Relaxed structures from a DFT study of a free-standing (100) film of 5 cation layers cut from cubic (Fm-3m) ZrO2; bare

They can include metastable forms, forms that only their symmetry keeps from distorting, and reference structures, such as a clean host or a free molecule. Many lattices were held, and may come from another functional. Learned potentials proposed many of the starting structures, and made any amorphous part.

A film (20 O and 10 Zr atoms), relaxed in r2SCAN+rVV10:
30
Lattice="5.0797 0 0 0 5.0797 0 0 0 26.4" pbc="T T F"
O 3.778 1.273 6.979
O 1.238 3.813 6.979
Zr 5.048 0.003 7.918
Zr 2.508 2.543 7.918
O 1.238 1.273 8.854
O 3.778 3.813 8.854
O 3.776 1.276 9.598
O 1.236 3.816 9.598
Zr 2.498 0.013 10.568
Zr 5.038 2.553 10.568
O 1.236 1.289 11.56
O 3.776 3.829 11.56
O 3.775 1.289 12.202
O 1.236 3.829 12.202
Zr 5.037 0.013 13.2
Zr 2.497 2.553 13.2
O 1.236 1.275 14.197
O 3.776 3.814 14.197
O 3.777 1.273 14.84
O 1.237 3.813 14.84
Zr 2.504 0.006 15.832
Zr 5.043 2.546 15.832
O 1.236 1.278 16.801
O 3.776 3.818 16.802
O 3.777 1.28 17.547
O 1.237 3.819 17.547
Zr 5.048 0.01 18.481
Zr 2.508 2.55 18.481
O 1.238 1.28 19.421
O 3.778 3.82 19.421

A film (20 O and 10 Zr atoms), relaxed in r2SCAN+rVV10 with its symmetry held:
30
Lattice="5.0797 0 0 0 5.0797 0 0 0 26.3" pbc="T T F"
O 1.27 1.27 7.004
O 3.81 3.81 7.004
Zr 0 0 7.974
Zr 2.54 2.54 7.974
O 3.81 1.27 8.97
O 1.27 3.81 8.97
O 1.27 1.27 9.537
O 3.81 3.81 9.537
Zr 2.54 0 10.589
Zr 0 2.54 10.589
O 3.81 1.27 11.763
O 1.27 3.81 11.763
O 1.27 1.27 11.957
O 3.81 3.81 11.957
Zr 0 0 13.15
Zr 2.54 2.54 13.15
O 1.27 1.27 14.343
O 3.81 3.81 14.343
O 3.81 1.27 14.537
O 1.27 3.81 14.537
Zr 2.54 0 15.711
Zr 0 2.54 15.711
O 1.27 1.27 16.763
O 3.81 3.81 16.763
O 3.81 1.27 17.33
O 1.27 3.81 17.33
Zr 0 0 18.326
Zr 2.54 2.54 18.326
O 1.27 1.27 19.296
O 3.81 3.81 19.296

A film (20 O and 10 Zr atoms), relaxed in r2SCAN+rVV10:
30
Lattice="5.0797 0 0 0 5.0797 0 0 0 26.3" pbc="T T F"
O 1.292 1.267 6.986
O 3.793 3.816 6.986
Zr 0.002 0.001 7.893
Zr 2.542 2.541 8.005
O 3.906 1.264 8.946
O 1.179 3.819 8.947
O 1.406 1.348 9.539
O 3.678 3.734 9.539
Zr 2.542 0.001 10.572
Zr 0.002 2.541 10.568
O 3.628 1.357 11.719
O 1.455 3.724 11.719
O 1.039 1.209 11.95
O 4.044 3.871 11.951
Zr 2.542 2.54 13.059
Zr 0.002 0 13.241
O 1.505 1.33 14.35
O 3.579 3.749 14.35
O 3.996 1.184 14.581
O 1.088 3.896 14.581
Zr 2.542 0 15.733
Zr 0.002 2.54 15.728
O 1.139 1.195 16.761
O 3.946 3.887 16.761
O 3.719 1.278 17.353
O 1.367 3.804 17.353
Zr 0.003 0.001 18.295
Zr 2.543 2.541 18.406
O 1.254 1.276 19.314
O 3.832 3.806 19.314
